Relaxed structures: amorphous Zr78La22 oxide

A learned potential made each cell by melting and quenching, and DFT then relaxed it at 0 K.

A cell of the glass, with its volume free (La8O66Zr27), relaxed in r2SCAN+rVV10:
101
Lattice="10.8272 0 0 0 10.8272 0 0 0 10.8272" pbc="T T T"
O 2.196 4.719 0.019
O 4.445 2.874 0.139
O 0.872 9.97 0.247
O 3.737 8.569 0.45
O 6.996 1.289 0.474
O 4.545 5.767 0.537
La 9.952 8.345 0.547
Zr 2.765 6.801 0.568
O 9.009 10.566 0.695
O 8.62 6.443 0.83
Zr 5.77 8.149 0.793
Zr 10.76 0.825 1.01
Zr 7.394 3.277 1.407
O 0.906 6.849 1.398
O 9.336 2.303 1.562
O 5.307 10.341 1.631
Zr 3.605 3.96 1.656
La 0.115 4.297 1.782
O 7.443 8.644 1.845
O 2.039 2.753 1.986
Zr 7.397 10.687 2.221
O 5.59 4.132 2.542
O 2.949 5.855 2.563
O 8.449 4.333 2.796
O 0.681 0.652 2.903
O 6.822 1.891 2.899
O 4.914 7.813 3.056
O 10.402 8.419 3.051
O 2.176 9.163 3.09
Zr 4.024 9.815 3.253
La 8.667 6.724 3.382
Zr 1.401 7.149 3.52
O 8.881 0.053 3.726
O 3.602 3.561 3.756
O 0.096 5.735 3.77
Zr 4.679 5.686 3.851
O 3.958 0.979 3.979
O 0.265 3.124 4.043
O 6.312 10.084 4.001
Zr 1.99 2.142 4.084
La 8.919 2.439 4.197
Zr 0.298 9.926 4.211
Zr 5.384 2.498 4.253
O 6.566 6.403 4.444
Zr 5.942 8.32 5.067
O 3.994 9.172 5.237
O 5.444 4.439 5.348
O 3.267 6.004 5.252
O 1.013 8.177 5.26
O 7.998 8.453 5.339
O 6.913 1.495 5.359
O 1.548 0.473 5.463
Zr 7.883 10.479 5.65
O 9.057 6.074 5.672
O 2.239 3.237 5.91
O 10.009 10.15 6.007
O 8.031 3.667 6.087
La 0.042 4.477 6.096
O 4.886 2.333 6.373
Zr 7.221 5.552 6.378
Zr 3.802 4.162 6.691
O 6.188 9.76 6.708
La 4.048 0.213 6.804
O 5.596 7.205 6.776
O 10.438 2.268 7.018
La 2.88 7.592 7.017
La 9.88 7.878 7.124
Zr 0.413 0.438 7.292
Zr 6.906 2.389 7.325
O 0.937 6.255 7.342
O 8.142 0.724 7.357
O 6.316 4.398 7.974
O 7.804 6.781 7.967
O 1.092 9.36 8.019
O 9.601 4.764 8.171
O 3.809 5.665 8.193
O 2.162 0.9 8.348
Zr 6.424 8.387 8.362
O 4.006 9.271 8.463
O 3.942 3.229 8.569
O 1.227 3.722 8.567
O 8.276 9.26 8.602
O 5.868 1.015 8.739
Zr 10.09 2.876 9.024
O 8.12 2.461 9.113
O 10.111 0.678 9.173
Zr 0.748 5.623 9.25
Zr 8.101 0.32 9.443
O 10.057 7.039 9.447
Zr 5.061 4.715 9.588
O 1.959 7.391 9.643
Zr 2.319 9.658 9.668
Zr 2.492 2.48 9.761
Zr 8.376 5.732 9.782
O 6.267 7.019 9.963
O 6.255 9.641 10.186
O 10.055 4.519 10.477
O 3.185 0.592 10.576
Zr 5.188 0.633 10.603
O 0.621 2.272 10.629
O 6.923 4.397 10.626

A cell of the glass, with its volume free (La8O68Zr28), relaxed in r2SCAN+rVV10:
104
Lattice="11.1587 0 0 0 11.1587 0 0 0 11.1587" pbc="T T T"
Zr 9.424 5.462 0.066
Zr 0.462 7.631 0.087
Zr 3.803 8.506 0.101
Zr 0.47 2.384 0.252
O 6.084 9.546 0.29
O 8.733 11.155 0.435
O 2.565 2.451 0.66
O 10.873 9.328 0.931
O 3.21 10.38 0.992
Zr 7.094 3.677 1.184
O 0.119 0.576 1.311
O 10.626 6.499 1.429
Zr 4.018 3.584 1.605
O 2.897 5.369 1.594
O 1.917 8.19 1.672
O 5.621 2.264 1.785
O 7.417 7.485 1.937
O 8.703 4.826 1.983
O 4.53 7.906 2.037
O 0.309 3.146 2.136
Zr 1.33 10.18 2.109
O 8.344 2.336 2.322
Zr 9.2 0.563 2.393
O 5.825 4.789 2.44
La 5.46 10.226 2.406
Zr 2.932 6.828 2.943
La 9.604 7.476 3.235
O 7.733 10.8 3.273
O 3.415 3.021 3.427
Zr 9.883 3.753 3.377
Zr 6.22 6.755 3.501
O 11.092 9.549 3.542
O 2.099 0.173 3.601
Zr 1.618 2.229 3.677
O 10.316 1.372 4.019
O 10.216 5.528 4.249
O 6.116 8.836 4.156
O 5.028 0.318 4.266
La 6.011 2.662 4.255
O 1.488 6.796 4.343
O 4.345 6.725 4.41
O 7.834 6.776 4.626
O 0.507 3.602 4.655
O 8.57 3.206 4.922
O 5.99 4.863 5.274
Zr 7.015 10.217 5.318
O 2.313 1.891 5.532
Zr 0.113 10.071 5.5
Zr 3.494 0.283 5.597
Zr 0.885 5.36 5.579
O 9.131 10.51 5.578
O 3.017 4.787 5.843
O 7.256 1.131 5.903
Zr 9.311 1.47 5.896
O 2.145 9.981 6.059
O 4.756 2.134 6.176
La 8.138 5.062 6.356
Zr 4.662 5.933 6.395
O 11.081 0.572 6.716
O 10.982 8.56 6.657
O 5.19 10.672 6.734
O 10.374 5.761 6.819
O 7.175 8.937 6.854
Zr 3.258 3.137 7.13
O 4.216 7.791 7.169
O 1.192 3.519 7.262
O 9.912 2.77 7.515
Zr 6.099 1.422 7.719
O 6.408 5.945 7.825
O 1.512 6.093 7.838
O 2.652 1.225 7.913
O 7.109 3.308 7.861
La 1.949 8.393 7.953
La 9.117 8.113 8.131
Zr 5.431 9.102 8.067
Zr 0.669 1.679 8.204
O 4.12 4.839 8.177
Zr 11.151 4.821 8.432
O 7.901 0.972 8.641
O 4.729 2.531 8.771
O 9.142 4.843 9.063
Zr 5.982 4.422 9.223
O 9.174 10.084 9.197
O 5.676 11.131 9.181
Zr 8.775 2.722 9.321
O 7.018 8.69 9.348
O 3.743 9.473 9.387
O 0.18 8.812 9.557
O 1.131 3.336 9.693
O 10.349 1.425 9.769
O 1.273 0.383 9.963
La 3.566 0.759 10.147
La 2.806 5.214 10.145
Zr 7.441 10.628 10.089
O 0.189 5.791 10.254
O 2.325 7.435 10.376
O 7.078 2.872 10.461
O 5.021 7.059 10.492
O 8.964 7.384 10.542
Zr 10.635 10.583 10.474
O 4.761 4.202 10.925
O 7.239 5.387 10.96
O 9.784 3.404 11.124
Zr 6.915 7.494 11.125

A cell of the glass, with its volume free (La8O68Zr28), relaxed in r2SCAN+rVV10:
104
Lattice="11.0404 0 0 0 11.0404 0 0 0 11.0404" pbc="T T T"
O 8.388 0.411 0.133
Zr 6.668 1.741 0.235
Zr 7.407 7.033 0.18
O 8.734 8.659 0.264
O 8.388 3.141 0.399
O 2.655 10.53 0.428
O 4.565 1.188 0.531
O 5.429 6.295 0.511
O 10.948 3.186 0.657
Zr 9.964 1.46 1.206
La 4.13 3.956 1.409
Zr 4.674 10.183 1.422
O 0.04 5.936 1.468
O 3.33 8.264 1.49
Zr 1.567 9.184 1.544
O 6.452 0.172 1.73
O 8.066 5.895 1.691
Zr 8.14 9.886 1.697
O 6.598 8.554 1.787
O 2.254 2.611 1.872
O 6.216 2.99 1.944
O 10.298 10.506 1.857
Zr 7.946 4.018 2.288
Zr 0.804 4.074 2.336
O 2.444 5.288 2.315
O 8.477 1.687 2.703
O 11.003 1.979 2.99
O 0.712 8.191 3.145
O 1.659 10.601 3.224
O 9.837 4.213 3.268
O 8.996 8.84 3.293
O 4.67 9.936 3.492
Zr 1.963 1.608 3.57
La 9.806 6.675 3.582
Zr 10.779 9.928 3.801
La 6.235 1.341 3.938
O 3.886 1.49 4.022
O 4.663 4.364 4.201
La 6.487 8.346 4.244
O 7.517 3.51 4.29
O 1.705 3.634 4.295
O 7.589 6.198 4.333
La 2.716 6.119 4.402
Zr 9.421 2.383 4.45
O 7.433 10.449 4.575
O 10.288 0.496 5.028
O 4.865 6.864 5.128
Zr 6.236 5.051 5.231
O 0.192 6.167 5.633
O 10.469 8.986 5.589
La 3.618 10.367 5.577
O 1.909 1.072 5.813
O 8.101 1.488 5.894
La 3.567 3.017 6.005
O 10.539 3.068 6.006
O 2.568 8.095 6.127
Zr 8.699 10.265 6.156
O 7.947 8.309 6.306
O 5.229 1.018 6.371
O 6.077 3.542 6.674
O 3.265 5.37 6.733
O 5.187 9.041 6.917
Zr 0.306 1.454 7.023
Zr 0.597 7.989 6.951
Zr 10.997 4.769 7.107
O 6.262 6.093 7.167
Zr 4.267 7.182 7.168
Zr 6.859 1.628 7.424
O 10 0.131 7.577
O 1.498 3.456 7.663
O 9.131 5.228 7.695
O 7.469 10.624 7.818
Zr 8.094 7.092 7.884
O 1.022 9.653 8.03
O 1.163 6.337 8.091
O 9.906 8.031 8.188
O 4.109 3.275 8.29
Zr 5.885 4.429 8.61
O 3.932 10.908 8.633
O 10.222 2.659 8.654
Zr 5.748 9.837 8.735
O 7.518 3.065 8.777
Zr 2.577 4.902 8.828
O 1.869 1.126 8.883
O 3.471 8.345 8.924
O 4.394 5.95 9.006
O 7.003 8.162 9.224
O 6.018 0.916 9.377
Zr 2.304 10.046 9.441
Zr 9.014 4.244 9.636
O 0.2 4.686 9.601
La 9.766 10.035 9.613
Zr 3.964 1.756 9.668
O 7.234 5.502 9.663
Zr 0.76 2.55 9.939
O 2.637 3.355 10.333
O 9.317 6.263 10.314
O 5.428 3.289 10.41
O 2.353 6.112 10.586
O 0.018 0.742 10.66
Zr 0.248 6.516 10.66
Zr 3.996 7.33 10.743
O 5.106 9.273 10.693
O 0.801 8.607 10.754
